Relaxed surfaces of CuInS2 (I-42d)

Miller indices refer to the conventional cell with roughly a = 5.5 Å, c = 11.1 Å. A slab's termination, or an adsorbate's site, needn't be the most stable one. Unless it was free, the lattice is the bulk crystal's, which may come from another functional.

A (112) slab (8 Cu, 8 In and 16 S atoms), relaxed in r2SCAN+rVV10 with the first 16 atoms held:
32
Lattice="6.7681 0 0 0 7.7743 0 0 0 24.7751" pbc="T T F"
S 2.316 3.773 10.352
S 5.7 5.945 10.352
S 2.185 0.114 10.539
S 5.569 1.83 10.539
Cu 0 0 11.241
Cu 3.384 1.944 11.241
In 0 3.887 11.241
In 3.384 5.831 11.241
S 3.467 2.057 13.534
S 0.083 7.66 13.534
S 6.72 4.001 13.721
S 3.336 5.717 13.721
In 4.536 0 14.423
In 1.152 1.944 14.423
Cu 4.536 3.887 14.423
Cu 1.152 5.831 14.423
S 1.125 2.071 7.222
S 4.509 7.641 7.223
S 4.338 4.024 7.369
S 0.953 5.687 7.37
In 5.538 1.979 7.979
Cu 2.195 3.95 8.015
Cu 5.579 5.76 8.016
In 2.154 7.732 7.977
S 4.449 3.509 16.736
S 1.403 5.533 16.741
In 5.784 5.501 16.818
S 1.192 1.704 16.885
Cu 5.754 1.743 16.923
Cu 2.258 7.546 16.885
S 4.513 7.637 16.945
In 2.325 3.601 18.551

A (215) slab (14 Cu, 14 In and 28 S atoms), relaxed in r2SCAN+rVV10 with the first 21 atoms held:
56
Lattice="10.3077 0 0 -2.9781 9.8681 0 0 0 25.7052" pbc="T T F"
In 5.2 2.262 10.716
S 6.697 7.951 10.826
In 4.444 8.949 11.128
S 8.748 4.807 11.382
Cu 6.666 5.767 11.539
S 0.748 1.831 11.841
Cu 8.888 2.586 11.951
S 0.164 8.48 12.108
In -2.176 9.272 12.362
S 2.3 5.093 12.472
In 0.046 6.09 12.774
S 4.35 1.949 13.028
Cu 2.268 2.909 13.185
S 3.68 8.841 13.488
Cu 1.512 9.595 13.597
S 6.074 5.621 13.754
In 3.734 6.414 14.008
S 8.21 2.234 14.118
In 5.956 3.232 14.42
S 7.282 8.958 14.674
Cu 8.178 0.05 14.831
In 3.097 7.188 7.18
S 5.832 7.318 7.218
S 8.215 3.849 7.609
S -0.032 0.639 8.009
In 6.372 5.272 8.256
S -0.753 7.569 8.47
Cu 8.639 1.925 8.625
Cu 7.419 8.315 8.599
S 1.716 4.312 8.785
In -0.544 5.222 9.052
S 3.807 0.969 9.18
In 1.518 1.896 9.401
S 2.778 7.73 9.803
Cu 0.668 8.63 9.844
S 5.078 4.706 10.276
Cu 2.917 5.53 10.284
S 7.534 1.477 10.515
S -0.752 5.939 15.125
S 1.615 2.661 15.373
Cu 7.316 6.741 15.416
S 0.716 9.191 15.722
In -0.697 3.52 15.795
Cu 1.025 7.007 15.917
In 1.409 0.322 16.321
Cu 3.195 3.882 16.293
S 2.987 6.108 16.414
In 5.456 0.625 16.726
S 5.193 3.086 16.843
In 5.037 7.403 17.112
S 4.772 9.861 17.223
Cu 6.997 4.196 17.533
S 7.081 6.379 17.664
Cu 9.488 1.224 18.135
S 8.939 3.339 18.115
S -2.125 9.828 18.59

A (213) slab (10 Cu, 10 In and 20 S atoms), relaxed in r2SCAN+rVV10 with the first 15 atoms held:
40
Lattice="6.7681 0 0 2.2325 12.0879 0 0 0 24.437" pbc="T T F"
S 2.185 0.295 10.48
In 5.617 10.213 10.616
S 5.569 1.95 10.931
Cu 0 0 11.127
S 2.316 3.874 11.263
Cu 3.384 1.875 11.639
S 5.7 5.969 11.835
In 6.768 3.75 12.151
S 2.185 7.795 12.526
In 3.384 5.625 12.662
S 5.569 9.45 12.978
Cu 6.768 7.5 13.174
S 2.316 11.374 13.31
Cu 3.384 9.375 13.686
S 3.467 1.381 13.881
S 4.562 1.164 7.086
S 1.123 3.196 7.629
In 2.479 1.375 8.323
Cu 7.505 11.692 8.325
S 4.365 4.996 8.375
In 5.628 2.961 8.599
S 7.759 6.557 8.752
Cu 2.234 4.717 9.057
S 4.605 8.504 9.186
Cu 5.649 6.429 9.533
S 8.005 10.429 9.943
In 2.317 8.111 10.004
In 6.772 11.279 14.191
S 6.788 3.154 14.584
Cu 4.579 3.117 14.662
In 1.181 0.928 14.904
S 3.436 4.954 15.049
Cu 1.239 4.947 15.112
S 6.76 6.737 15.367
S 3.703 8.672 15.886
In 8.074 8.65 16.032
Cu 4.553 10.6 16.619
S 6.796 10.654 16.596
In 4.638 6.335 17.136
S 1.118 0.208 17.168

A (213) slab (10 Cu, 10 In and 20 S atoms), relaxed in r2SCAN+rVV10 with the first 15 atoms held:
40
Lattice="6.7681 0 0 2.2325 12.0879 0 0 0 24.2571" pbc="T T F"
In 4.536 6.662 10.436
S 6.72 10.707 10.811
In 7.92 8.537 10.947
S 1.104 0.275 11.263
Cu 4.536 10.412 11.459
S 4.619 2.199 11.595
Cu 5.687 0.2 11.971
S 1.235 4.294 12.167
In 2.303 2.075 12.482
S 4.488 6.119 12.858
In 5.687 3.95 12.994
S 7.872 7.775 13.31
Cu 2.303 5.825 13.506
S 4.619 9.699 13.642
Cu 5.687 7.7 14.017
S 5.611 9.658 6.885
S 2.355 11.397 7.547
S 3.488 1.445 8.141
Cu 6.288 8.107 8.15
Cu 3.823 9.821 8.169
In 6.769 11.308 8.299
S 6.702 3.261 8.739
In 1.136 1.148 8.822
S 3.4 4.947 9.15
Cu 4.563 3.038 9.383
S 6.916 6.699 9.63
Cu 1.316 4.583 9.839
S 3.473 8.895 10.173
S 8.024 11.8 14.218
In 2.271 9.555 14.592
In 5.685 11.489 14.882
Cu 6.855 1.476 15.006
S 2.294 1.574 15.01
S 5.747 3.336 15.403
Cu 3.549 3.37 15.473
S 2.322 5.169 15.73
S 5.993 7.342 16.28
In 3.64 7.09 16.437
S 2.446 9.116 16.954
In 6.847 5.036 17.236

A (215) slab (14 Cu, 14 In and 28 S atoms), relaxed in r2SCAN+rVV10 with the first 21 atoms held:
56
Lattice="10.3077 0 0 -2.9781 9.8681 0 0 0 25.6087" pbc="T T F"
S 5.146 4.689 10.922
Cu 2.978 5.444 11.031
S 7.539 1.47 11.189
In 5.2 2.262 11.443
S 6.697 7.951 11.552
In 4.444 8.949 11.854
S 8.748 4.807 12.108
Cu 6.666 5.767 12.266
S 0.748 1.831 12.568
Cu 8.888 2.586 12.677
S 0.164 8.48 12.835
In -2.176 9.272 13.089
S 2.3 5.093 13.198
In 0.046 6.09 13.5
S 4.35 1.949 13.754
Cu 2.268 2.909 13.912
S 3.68 8.841 14.214
Cu 1.512 9.595 14.323
S 6.074 5.621 14.481
In 3.734 6.414 14.735
S 8.21 2.234 14.844
S 4.462 3.544 6.847
S 6.467 0.667 7.46
S 6.037 7.183 7.862
Cu 4.615 1.762 8.149
Cu 2.842 3.93 8.14
S 8.124 3.78 8.271
In 4.034 8.418 8.387
In 5.868 4.772 8.459
S -0.177 0.643 8.679
Cu 8.047 1.512 8.841
S -0.772 7.623 9.147
Cu 7.417 8.364 9.332
S 1.478 4.32 9.73
In -0.889 5.275 9.684
S 3.687 0.916 9.991
In 1.316 1.846 10.122
S 2.827 7.669 10.45
Cu 0.685 8.53 10.568
In 5.954 3.272 15.139
S 7.31 8.932 15.381
Cu 8.213 0.011 15.624
In -0.301 3.516 15.863
S -0.696 5.923 15.892
Cu 7.31 6.758 16.12
S 1.789 2.45 16.188
S 0.654 9.156 16.459
Cu 1.143 7.014 16.602
Cu 3.339 3.795 16.973
S 3.055 6.029 17.139
In 5.454 0.575 17.277
S 5.35 3.007 17.532
In -1.849 9.793 17.698
In 5.076 7.366 17.85
S 4.718 9.792 17.913
S 7.154 6.455 18.346

A (323) slab (16 Cu, 16 In and 32 S atoms), relaxed in r2SCAN+rVV10 with the first 24 atoms held:
64
Lattice="10.3077 0 0 -4.4904 11.526 0 0 0 25.521" pbc="T T F"
S 2.058 5.411 10.858
Cu 1.466 3.193 10.952
In 8.086 4.42 11.304
S -1.458 6.781 11.252
S 5.248 7.965 11.398
In 4.398 5.646 11.657
S 1.388 9.047 11.709
Cu 0.71 6.873 12.009
S -2.386 10.317 12.268
Cu -2.978 8.099 12.361
S 8.896 0.162 12.661
In 3.642 9.326 12.714
S 5.294 1.345 12.807
S 1.435 2.428 13.118
In -0.046 10.553 13.066
Cu 0.756 0.253 13.418
S 7.968 3.698 13.677
Cu 7.376 1.48 13.771
In 3.688 2.706 14.123
S 4.452 5.068 14.071
S 0.85 6.251 14.217
In 0 3.933 14.475
S 7.298 7.334 14.528
Cu 6.62 5.159 14.828
S 3.693 4.897 7.216
S -0.022 6.015 7.436
In 2.118 3 7.798
S 6.385 7.156 7.939
S 2.983 8.728 8.421
Cu -0.241 4.156 8.466
Cu 5.418 5.278 8.521
In 2.219 6.452 8.492
S -0.671 9.664 8.592
In -1.645 7.399 8.789
S 5.836 10.773 8.827
Cu 5.116 8.594 9.109
S 6.482 0.559 9.232
Cu 1.421 9.914 9.521
S 3.024 1.858 9.902
In -2.267 11.019 9.862
In 8.702 0.515 10.142
S -0.652 2.889 10.14
S 5.825 4.059 10.337
Cu 5.208 1.812 10.549
S 3.522 8.49 15.06
Cu 2.881 6.224 15.354
S -0.049 9.89 15.485
Cu 2.177 10.139 15.627
S -3.621 11.073 15.63
In -0.783 7.469 15.715
S 7.064 0.742 15.975
In 5.846 8.745 15.972
Cu -1.471 11.497 16.008
In 9.398 1.062 16.272
S 3.534 2.045 16.5
S -0.098 3.297 16.921
Cu 2.133 3.68 17.013
S 6.622 4.28 16.986
Cu -1.62 4.959 17.396
S 2.6 5.733 17.547
In 4.993 5.96 17.691
S -0.7 6.791 18
In 5.746 1.921 18.211
S 5.852 8.124 18.294

A (103) slab (16 Cu, 16 In and 32 S atoms), relaxed in r2SCAN+rVV10 with the first 22 atoms held:
64
Lattice="10.3077 0 0 2.9318 10.5965 0 0 0 26.6036" pbc="T T F"
S 6.83 2.388 11.296
S 8.296 7.686 11.296
Cu 8.178 0.589 11.769
Cu 9.644 5.887 11.769
S 10.346 1.248 12.152
S 11.812 6.547 12.152
Cu 3.024 4.867 12.535
Cu 4.49 10.165 12.535
S 3.64 0.419 13.008
S 5.106 5.717 13.008
In 6.712 3.847 13.302
In 8.178 9.145 13.302
S 8.966 4.816 13.685
S 10.432 10.114 13.685
In 10.4 2.826 14.068
In 11.866 8.124 14.068
S 2.432 3.605 14.362
S 3.898 8.903 14.362
Cu 3.781 1.806 14.835
Cu 5.247 7.104 14.835
S 5.948 2.465 15.218
S 7.414 7.763 15.218
S 7.383 2.449 7.357
S 8.638 7.65 7.44
In 4.705 2.557 7.529
S 0.833 1.164 8.24
S 2.311 6.386 8.237
In 10.162 6.147 8.345
In 8.704 0.812 8.424
S 5.968 5.369 8.926
S 4.494 0.141 8.97
Cu 3.814 4.852 8.989
Cu 5.241 10.394 9.204
Cu 7.327 3.588 9.347
Cu 8.804 8.833 9.304
S 9.442 4.43 9.981
S 10.893 9.697 10
In 0.847 2.644 10.228
In 2.335 7.891 10.199
S 3.091 3.554 10.685
S 4.56 8.839 10.66
In 5.997 6.776 10.886
In 4.524 1.51 10.984
Cu 7.383 0.729 15.619
Cu 8.779 5.948 15.686
S 9.529 1.538 16.014
S 10.929 6.872 16.014
In 2.177 4.962 16.492
In 3.773 10.257 16.48
S 3.134 0.593 16.681
S 4.42 6.081 16.682
In 6.002 4.221 17.118
In 7.464 9.178 17.331
Cu 11.389 8.568 17.38
S 9.802 10.102 17.473
Cu 9.646 3.156 17.603
S 8.293 4.928 17.623
Cu 3.288 2.311 18.101
Cu 4.762 7.669 18.242
S 1.461 3.596 18.348
S 2.974 8.969 18.389
In 7.468 1.743 18.673
S 5.197 2.903 19.044
S 6.709 7.785 19.118

A (103) slab (16 Cu, 16 In and 32 S atoms), relaxed in r2SCAN+rVV10 with the first 22 atoms held:
64
Lattice="10.3077 0 0 2.9318 10.5965 0 0 0 26.6036" pbc="T T F"
S 6.83 2.388 11.296
S 8.296 7.686 11.296
Cu 8.178 0.589 11.769
Cu 9.644 5.887 11.769
S 10.346 1.248 12.152
S 11.812 6.547 12.152
Cu 3.024 4.867 12.535
Cu 4.49 10.165 12.535
S 3.64 0.419 13.008
S 5.106 5.717 13.008
In 6.712 3.847 13.302
In 8.178 9.145 13.302
S 8.966 4.816 13.685
S 10.432 10.114 13.685
In 10.4 2.826 14.068
In 11.866 8.124 14.068
S 2.432 3.605 14.362
S 3.898 8.903 14.362
Cu 3.781 1.806 14.835
Cu 5.247 7.104 14.835
S 5.948 2.465 15.218
S 7.414 7.763 15.218
S 7.387 2.451 7.353
S 8.656 7.662 7.429
In 4.714 2.553 7.54
S 0.834 1.166 8.238
S 2.312 6.384 8.239
In 10.163 6.149 8.345
In 8.705 0.812 8.424
S 5.97 5.368 8.927
S 4.491 0.138 8.972
Cu 3.819 4.853 8.993
Cu 5.239 10.394 9.204
Cu 7.33 3.586 9.346
Cu 8.795 8.833 9.304
S 9.443 4.431 9.979
S 10.893 9.699 9.999
In 0.845 2.644 10.229
In 2.334 7.891 10.2
S 3.09 3.552 10.684
S 4.56 8.838 10.659
In 5.997 6.775 10.889
In 4.525 1.511 10.987
Cu 7.389 0.73 15.624
Cu 8.789 5.966 15.682
S 9.529 1.545 16.016
S 10.933 6.869 16.01
In 2.187 4.964 16.489
In 3.775 10.264 16.481
S 3.138 0.6 16.682
S 4.435 6.059 16.684
In 6.004 4.181 17.147
In 7.478 9.183 17.332
Cu 11.386 8.571 17.374
S 9.803 10.107 17.474
Cu 9.649 3.162 17.602
S 8.288 4.923 17.603
Cu 3.263 2.315 18.112
Cu 4.763 7.662 18.232
S 1.452 3.594 18.34
S 2.975 8.966 18.38
In 7.523 1.708 18.779
S 5.199 2.847 19.049
S 6.698 7.813 19.126
